Relaxed structures from a DFT study of B substituting for Si at the coincidence interface of tetragonal WSi2(110) with Ti-terminated TiN(111)

They can include metastable forms and reference structures, such as a clean host or a free molecule. Learned potentials proposed many of the starting structures, and made any amorphous part.

A slab (BN27Si47Ti36W24, net moment 5.3 μB), relaxed in r2SCAN with the first 30 atoms held:
135
Lattice="9.0291 0 0 4.4596 7.8509 0 0 0 33.88" pbc="T T F"
N 1.391 0.818 12.52
N 4.408 0.818 12.522
N 7.414 0.821 12.527
N 2.881 3.44 12.522
N 5.901 3.442 12.517
N 8.901 3.417 12.461
N 4.369 6.053 12.527
N 7.361 6.063 12.461
N 10.404 6.063 12.454
Ti 8.886 5.18 13.422
Ti 10.402 2.576 13.632
Ti 7.371 7.783 13.632
Ti 4.413 2.576 13.725
Ti 7.414 2.59 13.675
Ti 5.907 5.179 13.675
Ti 11.871 5.183 13.668
Ti 10.363 7.774 13.668
Ti 13.374 7.792 13.751
Si 8.937 2.497 15.885
Si 11.16 3.834 15.91
Si 6.61 3.855 15.916
Si 6.579 6.549 15.885
Si 11.193 6.523 15.89
Si 8.839 7.822 15.91
W 6.65 1.259 16.034
W 4.373 5.172 16.034
W 8.887 5.18 15.976
W 2.151 1.26 16.056
Si 4.372 2.553 16.194
Si 13.402 7.808 16.215
Ti 4.402 2.57 6.504
Ti 7.402 2.568 6.502
Ti 10.422 2.564 6.503
Ti 5.883 5.179 6.502
Ti 8.898 5.187 6.503
Ti 11.905 5.185 6.502
Ti 7.37 7.808 6.503
Ti 10.382 7.803 6.502
Ti 13.394 7.803 6.501
N 2.9 1.696 7.611
N 5.909 1.693 7.611
N 8.916 1.693 7.607
N 4.384 4.313 7.611
N 7.394 4.311 7.606
N 10.406 4.31 7.604
N 5.869 6.928 7.607
N 8.88 6.931 7.604
N 11.895 6.931 7.609
Ti 1.398 0.821 8.82
Ti 4.408 0.822 8.82
Ti 7.418 0.822 8.826
Ti 2.886 3.438 8.82
Ti 5.894 3.438 8.82
Ti 8.904 3.436 8.802
Ti 4.372 6.055 8.826
Ti 7.378 6.057 8.802
Ti 10.393 6.057 8.802
N 8.891 5.183 10.043
N 4.398 2.567 10.084
N 7.403 2.555 10.063
N 10.416 2.555 10.064
N 5.871 5.187 10.064
N 11.913 5.187 10.065
N 7.36 7.807 10.064
N 10.388 7.808 10.065
N 13.386 7.799 10.071
Ti 2.906 1.699 11.334
Ti 5.899 1.695 11.348
Ti 8.918 1.697 11.312
Ti 4.381 4.303 11.348
Ti 7.372 4.299 11.268
Ti 10.421 4.304 11.269
Ti 5.874 6.928 11.312
Ti 8.883 6.947 11.27
Ti 11.88 6.923 11.316
Si 5.531 0.598 18.247
Si 7.78 1.913 18.245
W 10.026 3.22 18.247
Si 3.245 4.526 18.247
Si 7.769 4.53 18.207
Si 5.499 5.831 18.245
Si 10.005 5.831 18.202
W 7.745 7.139 18.247
Si 1.036 0.611 18.316
Si 3.252 1.901 18.306
W 5.528 3.225 18.28
W 12.244 7.134 18.282
W 2.143 1.255 20.545
W 6.655 1.255 20.529
Si 8.909 2.572 20.523
Si 6.637 3.871 20.544
Si 11.143 3.868 20.526
W 4.371 5.179 20.529
W 8.885 5.18 20.521
Si 6.63 6.488 20.523
Si 11.13 6.486 20.538
Si 8.86 7.791 20.526
Si 13.373 7.791 20.542
Si 4.396 2.567 20.554
Si 1.024 0.604 22.801
Si 5.529 0.605 22.802
Si 7.774 1.905 22.8
W 5.509 3.214 22.807
W 10.027 3.217 22.785
Si 3.25 4.521 22.803
Si 7.768 4.529 22.797
Si 5.489 5.83 22.8
Si 10.004 5.831 22.803
W 7.743 7.141 22.785
W 12.256 7.141 22.789
Si 3.292 1.925 22.89
W 2.119 1.242 25.031
W 6.628 1.272 25.03
W 4.372 5.147 25.03
W 8.891 5.183 25.036
Si 4.387 0.007 25.076
Si 8.907 2.569 25.075
B 4.57 2.668 25.096
Si 11.195 3.823 25.076
Si 6.618 3.86 25.051
Si 6.626 6.488 25.075
Si 11.139 6.491 25.078
Si 13.379 7.795 25.081
W 5.484 3.2 27.128
Si 3.261 1.906 27.236
W 10.027 3.217 27.2
W 7.742 7.142 27.2
W 12.26 7.144 27.2
Si 5.563 0.611 27.343
Si 3.272 4.548 27.343
Si 7.788 4.541 27.347
Si 1.066 0.628 27.377
Si 7.727 1.89 27.351
Si 5.453 5.797 27.351
Si 9.973 5.813 27.351

A slab (BN27Si47Ti36W24, net moment 5.3 μB), relaxed in r2SCAN with the first 30 atoms held:
135
Lattice="9.0291 0 0 4.4596 7.8509 0 0 0 33.88" pbc="T T F"
N 1.391 0.818 12.52
N 4.408 0.818 12.522
N 7.414 0.821 12.527
N 2.881 3.44 12.522
N 5.901 3.442 12.517
N 8.901 3.417 12.461
N 4.369 6.053 12.527
N 7.361 6.063 12.461
N 10.404 6.063 12.454
Ti 8.886 5.18 13.422
Ti 10.402 2.576 13.632
Ti 7.371 7.783 13.632
Ti 4.413 2.576 13.725
Ti 7.414 2.59 13.675
Ti 5.907 5.179 13.675
Ti 11.871 5.183 13.668
Ti 10.363 7.774 13.668
Ti 13.374 7.792 13.751
Si 8.937 2.497 15.885
Si 11.16 3.834 15.91
Si 6.61 3.855 15.916
Si 6.579 6.549 15.885
Si 11.193 6.523 15.89
Si 8.839 7.822 15.91
W 6.65 1.259 16.034
W 4.373 5.172 16.034
W 8.887 5.18 15.976
W 2.151 1.26 16.056
Si 4.372 2.553 16.194
Si 13.402 7.808 16.215
Ti 4.402 2.57 6.504
Ti 7.403 2.569 6.503
Ti 10.422 2.564 6.504
Ti 5.883 5.18 6.503
Ti 8.898 5.187 6.504
Ti 11.905 5.185 6.503
Ti 7.37 7.808 6.504
Ti 10.382 7.803 6.503
Ti 13.394 7.803 6.501
N 2.9 1.696 7.611
N 5.909 1.694 7.612
N 8.916 1.693 7.608
N 4.384 4.313 7.612
N 7.394 4.312 7.606
N 10.406 4.31 7.605
N 5.869 6.929 7.608
N 8.881 6.931 7.605
N 11.895 6.931 7.609
Ti 1.398 0.821 8.821
Ti 4.408 0.823 8.82
Ti 7.418 0.823 8.826
Ti 2.886 3.439 8.82
Ti 5.894 3.438 8.82
Ti 8.904 3.436 8.802
Ti 4.372 6.056 8.826
Ti 7.379 6.057 8.802
Ti 10.393 6.057 8.802
N 8.891 5.183 10.043
N 4.398 2.567 10.084
N 7.403 2.555 10.064
N 10.417 2.555 10.064
N 5.872 5.187 10.064
N 11.913 5.187 10.065
N 7.36 7.807 10.064
N 10.388 7.808 10.065
N 13.386 7.799 10.071
Ti 2.906 1.699 11.334
Ti 5.899 1.695 11.348
Ti 8.918 1.697 11.312
Ti 4.381 4.303 11.348
Ti 7.373 4.299 11.268
Ti 10.421 4.304 11.27
Ti 5.874 6.928 11.312
Ti 8.883 6.947 11.27
Ti 11.88 6.923 11.316
Si 5.532 0.597 18.246
Si 7.78 1.913 18.245
Si 3.245 4.527 18.246
Si 7.771 4.53 18.206
Si 5.499 5.832 18.245
Si 10.005 5.831 18.203
Si 1.035 0.61 18.313
Si 3.251 1.9 18.304
W 5.529 3.226 18.281
W 10.026 3.22 18.251
W 7.745 7.139 18.251
W 12.244 7.134 18.284
W 2.141 1.254 20.544
W 6.656 1.254 20.531
Si 4.4 2.569 20.543
Si 8.909 2.572 20.526
Si 6.641 3.873 20.538
Si 11.141 3.871 20.524
W 4.372 5.18 20.531
W 8.887 5.181 20.526
Si 6.63 6.487 20.526
Si 11.133 6.487 20.542
Si 8.862 7.787 20.524
Si 13.371 7.79 20.545
Si 1.018 0.6 22.814
Si 5.537 0.6 22.802
Si 3.264 1.908 22.812
Si 7.777 1.907 22.806
W 5.518 3.219 22.791
W 10.028 3.217 22.795
Si 3.25 4.53 22.802
Si 7.77 4.53 22.804
Si 5.493 5.832 22.806
Si 10.005 5.831 22.807
W 7.744 7.142 22.795
W 12.258 7.143 22.801
W 2.141 1.254 25.047
W 6.651 1.255 25.038
W 4.37 5.174 25.038
Si 4.401 2.569 25.076
Si 8.908 2.556 25.096
Si 6.641 3.873 25.085
Si 11.148 3.868 25.085
W 8.886 5.18 25.058
Si 6.616 6.495 25.096
Si 11.139 6.491 25.108
Si 8.862 7.794 25.085
Si 13.371 7.79 25.107
W 10.054 3.144 27.215
W 5.534 3.228 27.209
W 12.248 7.136 27.236
W 7.693 7.201 27.215
B 1.653 0.97 27.301
Si 5.577 0.626 27.372
Si 7.723 1.881 27.394
Si 3.365 1.966 27.393
Si 3.293 4.551 27.372
Si 7.821 4.56 27.406
Si 5.443 5.798 27.395
Si 9.987 5.82 27.382

A slab (BN27Si47Ti36W24, net moment 3.4 μB), relaxed in r2SCAN with the first 30 atoms held:
135
Lattice="9.0291 0 0 4.4596 7.8509 0 0 0 33.88" pbc="T T F"
N 1.391 0.818 12.52
N 4.408 0.818 12.522
N 7.414 0.821 12.527
N 2.881 3.44 12.522
N 5.901 3.442 12.517
N 8.901 3.417 12.461
N 4.369 6.053 12.527
N 7.361 6.063 12.461
N 10.404 6.063 12.454
Ti 8.886 5.18 13.422
Ti 10.402 2.576 13.632
Ti 7.371 7.783 13.632
Ti 4.413 2.576 13.725
Ti 7.414 2.59 13.675
Ti 5.907 5.179 13.675
Ti 11.871 5.183 13.668
Ti 10.363 7.774 13.668
Ti 13.374 7.792 13.751
Si 8.937 2.497 15.885
Si 11.16 3.834 15.91
Si 6.61 3.855 15.916
Si 6.579 6.549 15.885
Si 11.193 6.523 15.89
Si 8.839 7.822 15.91
W 6.65 1.259 16.034
W 4.373 5.172 16.034
W 8.887 5.18 15.976
W 2.151 1.26 16.056
Si 4.372 2.553 16.194
Si 13.402 7.808 16.215
B 4.382 6.06 5.147
Ti 4.399 2.565 6.491
Ti 7.4 2.564 6.506
Ti 10.427 2.563 6.507
Ti 5.832 5.216 6.469
Ti 8.894 5.191 6.507
Ti 11.959 5.214 6.467
Ti 13.394 7.742 6.466
Ti 7.372 7.805 6.49
Ti 10.379 7.807 6.491
N 2.903 1.693 7.603
N 5.905 1.693 7.605
N 8.916 1.707 7.599
N 4.385 4.311 7.623
N 7.406 4.303 7.597
N 10.393 4.304 7.594
N 5.87 6.931 7.625
N 8.882 6.935 7.597
N 11.893 6.931 7.622
Ti 1.395 0.832 8.818
Ti 4.408 0.823 8.819
Ti 7.421 0.832 8.823
Ti 2.876 3.439 8.816
Ti 5.903 3.438 8.817
Ti 8.905 3.437 8.803
Ti 7.385 6.049 8.799
Ti 10.387 6.049 8.8
Ti 4.372 6.057 8.866
N 8.891 5.185 10.043
N 4.398 2.57 10.079
N 7.4 2.554 10.063
N 10.419 2.554 10.063
N 5.875 5.185 10.064
N 11.909 5.185 10.065
N 7.358 7.806 10.059
N 10.389 7.807 10.059
N 13.387 7.803 10.071
Ti 2.907 1.699 11.334
Ti 5.898 1.694 11.347
Ti 8.918 1.693 11.307
Ti 4.38 4.302 11.347
Ti 7.37 4.3 11.264
Ti 10.423 4.305 11.265
Ti 5.875 6.929 11.311
Ti 8.883 6.949 11.272
Ti 11.88 6.925 11.316
Si 5.533 0.598 18.248
Si 7.782 1.914 18.246
W 10.028 3.22 18.248
Si 3.246 4.527 18.248
Si 7.771 4.531 18.207
Si 5.501 5.832 18.246
Si 10.007 5.832 18.204
W 7.747 7.14 18.248
Si 1.035 0.61 18.313
Si 3.253 1.901 18.304
W 5.531 3.227 18.279
W 12.245 7.135 18.283
W 2.144 1.256 20.539
W 6.659 1.254 20.529
Si 4.401 2.569 20.544
Si 8.912 2.574 20.528
Si 6.644 3.874 20.538
Si 11.144 3.872 20.526
W 4.373 5.182 20.529
W 8.89 5.182 20.522
Si 6.633 6.49 20.528
Si 11.136 6.489 20.545
Si 8.865 7.789 20.526
Si 13.375 7.792 20.545
Si 1.024 0.603 22.81
Si 5.539 0.602 22.803
Si 3.263 1.907 22.821
Si 7.786 1.911 22.811
W 5.524 3.222 22.78
W 10.028 3.226 22.789
Si 3.253 4.529 22.803
Si 7.775 4.533 22.801
Si 5.5 5.837 22.811
Si 10.009 5.833 22.809
W 7.751 7.137 22.789
W 12.265 7.146 22.802
W 2.172 1.272 24.999
W 6.657 1.262 25.032
W 4.379 5.176 25.032
W 8.894 5.184 25.047
Si 8.931 2.535 25.123
Si 4.389 2.562 25.072
Si 6.649 3.878 25.07
Si 11.149 3.868 25.099
Si 6.609 6.524 25.123
Si 11.154 6.5 25.107
Si 8.863 7.795 25.099
Si 13.402 7.808 25.132
W 5.502 3.21 27.177
W 10.015 3.219 27.245
W 7.739 7.129 27.245
W 12.278 7.154 27.239
Si 9.993 5.824 27.345
Si 5.552 0.646 27.352
Si 3.219 1.881 27.353
Si 7.717 1.927 27.385
Si 3.297 4.52 27.352
Si 7.749 4.518 27.35
Si 5.48 5.77 27.385

A slab (BN27Si47Ti36W24, net moment 5.4 μB), relaxed in r2SCAN with the first 30 atoms held:
135
Lattice="9.0291 0 0 4.4596 7.8509 0 0 0 33.88" pbc="T T F"
N 1.391 0.818 12.52
N 4.408 0.818 12.522
N 7.414 0.821 12.527
N 2.881 3.44 12.522
N 5.901 3.442 12.517
N 8.901 3.417 12.461
N 4.369 6.053 12.527
N 7.361 6.063 12.461
N 10.404 6.063 12.454
Ti 8.886 5.18 13.422
Ti 10.402 2.576 13.632
Ti 7.371 7.783 13.632
Ti 4.413 2.576 13.725
Ti 7.414 2.59 13.675
Ti 5.907 5.179 13.675
Ti 11.871 5.183 13.668
Ti 10.363 7.774 13.668
Ti 13.374 7.792 13.751
Si 8.937 2.497 15.885
Si 11.16 3.834 15.91
Si 6.61 3.855 15.916
Si 6.579 6.549 15.885
Si 11.193 6.523 15.89
Si 8.839 7.822 15.91
W 6.65 1.259 16.034
W 4.373 5.172 16.034
W 8.887 5.18 15.976
W 2.151 1.26 16.056
Si 4.372 2.553 16.194
Si 13.402 7.808 16.215
Ti 4.403 2.57 6.504
Ti 7.402 2.569 6.503
Ti 10.422 2.562 6.504
Ti 5.883 5.178 6.503
Ti 8.899 5.187 6.504
Ti 11.905 5.185 6.503
Ti 7.37 7.808 6.504
Ti 10.382 7.801 6.503
Ti 13.395 7.804 6.501
N 2.901 1.696 7.611
N 5.909 1.693 7.612
N 8.916 1.693 7.608
N 4.384 4.313 7.612
N 7.395 4.312 7.606
N 10.406 4.309 7.604
N 5.869 6.928 7.608
N 8.88 6.931 7.605
N 11.896 6.931 7.609
Ti 1.398 0.821 8.82
Ti 4.408 0.822 8.82
Ti 7.418 0.822 8.826
Ti 2.886 3.438 8.82
Ti 5.894 3.438 8.82
Ti 8.904 3.436 8.802
Ti 4.372 6.056 8.826
Ti 7.379 6.057 8.802
Ti 10.393 6.057 8.802
N 8.891 5.183 10.043
N 4.398 2.567 10.084
N 7.404 2.555 10.064
N 10.417 2.555 10.064
N 5.872 5.187 10.064
N 11.913 5.187 10.065
N 7.36 7.807 10.064
N 10.388 7.808 10.065
N 13.386 7.799 10.071
Ti 2.906 1.699 11.334
Ti 5.899 1.695 11.347
Ti 8.918 1.697 11.312
Ti 4.381 4.303 11.348
Ti 7.373 4.299 11.268
Ti 10.421 4.304 11.27
Ti 5.874 6.928 11.312
Ti 8.883 6.946 11.27
Ti 11.88 6.923 11.316
Si 5.533 0.598 18.246
Si 7.781 1.912 18.245
Si 3.245 4.527 18.245
Si 7.772 4.53 18.204
Si 5.499 5.832 18.243
Si 10.006 5.831 18.203
Si 1.034 0.61 18.312
Si 3.25 1.899 18.303
W 5.529 3.226 18.281
W 10.026 3.22 18.254
W 7.746 7.139 18.252
W 12.245 7.134 18.286
W 2.141 1.251 20.545
W 6.657 1.257 20.532
Si 4.401 2.569 20.538
Si 8.908 2.571 20.531
Si 6.644 3.874 20.527
Si 11.139 3.87 20.524
W 4.373 5.18 20.532
W 8.887 5.182 20.528
Si 6.63 6.487 20.516
Si 11.136 6.49 20.544
Si 8.864 7.787 20.521
Si 13.371 7.792 20.552
Si 1.025 0.603 22.833
Si 5.548 0.604 22.798
Si 3.255 1.901 22.791
Si 7.764 1.905 22.831
W 5.513 3.222 22.786
W 10.028 3.215 22.798
Si 3.247 4.54 22.796
Si 7.771 4.525 22.802
Si 5.493 5.836 22.8
Si 10.01 5.822 22.804
W 7.749 7.142 22.796
W 12.26 7.141 22.807
Si 4.371 2.7 24.965
W 4.376 5.2 25.039
Si 8.913 7.656 25.002
W 2.176 1.264 25.066
W 6.638 1.253 25.051
Si 8.911 2.536 25.101
Si 6.64 3.869 25.101
Si 11.138 3.872 25.099
W 8.884 5.159 25.05
Si 6.625 6.498 25.109
Si 11.15 6.497 25.15
Si 13.359 7.813 25.114
B 4.488 1.251 26.386
W 5.468 3.175 27.209
W 10.006 3.21 27.21
W 7.778 7.203 27.216
W 12.267 7.121 27.276
Si 1.015 0.619 27.369
Si 7.735 1.875 27.427
Si 3.247 4.526 27.376
Si 7.8 4.523 27.407
Si 5.445 5.82 27.354
Si 9.979 5.75 27.443
Si 3.096 1.934 27.727
